Relaxed point defects in GeTi2Ga5 (Cmmm)

Each is one defect in a periodic cell, named by the atoms that it adds and removes. Nearby atoms may have rearranged, and its site needn't be the most stable one. Unless it was free, the lattice is the bulk crystal's, which may come from another functional.

One interstitial H atom (Ga30Ge6HTi12), relaxed in r2SCAN with the lattice free:
49
Lattice="0 8.7985 0 7.9657 -4.3992 0 0 -8.7985 -10.6304" pbc="T T T"
Ti 2.656 -8.808 -10.627
Ge 5.315 -8.788 -10.627
Ti 0.008 -4.409 -10.627
Ge 2.661 -4.404 -10.627
Ti 5.315 -4.418 -10.627
Ge 0.003 -0.005 -10.627
Ga 6.641 -11.01 -9.313
Ga 1.327 -6.599 -9.29
Ga 3.987 -6.608 -9.292
Ga 6.642 -6.608 -9.292
Ga 1.337 -2.2 -9.29
Ga 3.988 -2.211 -9.313
Ti 5.315 -8.828 -7.966
Ga 0.014 -4.363 -7.979
Ti 2.665 -4.407 -7.966
Ga 5.315 -4.393 -7.972
Ti 7.964 -4.407 -7.966
Ga 2.65 0.036 -7.979
Ga 3.992 -6.607 -6.654
Ga 6.637 -6.607 -6.654
Ga 3.918 -2.18 -6.72
Ga 6.712 -2.18 -6.72
Ga 1.302 -2.209 -6.645
Ga 1.362 2.19 -6.645
Ge 2.653 -4.392 -5.312
Ti 5.315 -4.437 -5.312
H 5.315 -2.64 -5.312
Ge 0.011 0.008 -5.312
Ti 2.668 -0.035 -5.312
Ge 5.315 0.019 -5.312
Ti 7.961 -0.035 -5.312
Ga 6.637 -6.607 -3.969
Ga 1.302 -2.209 -3.978
Ga 1.362 2.19 -3.978
Ga 3.992 2.192 -3.969
Ga 3.918 -2.18 -3.903
Ga 6.712 -2.18 -3.903
Ga 5.315 -4.393 -2.651
Ti 7.964 -4.407 -2.657
Ti 5.315 -0.03 -2.657
Ti 2.665 4.391 -2.657
Ga 2.65 0.036 -2.645
Ga 0.014 4.436 -2.645
Ga 3.988 -2.211 -1.31
Ga 6.641 -2.211 -1.31
Ga 1.327 2.199 -1.333
Ga 3.987 2.191 -1.331
Ga 6.642 2.191 -1.331
Ga 1.337 6.599 -1.333
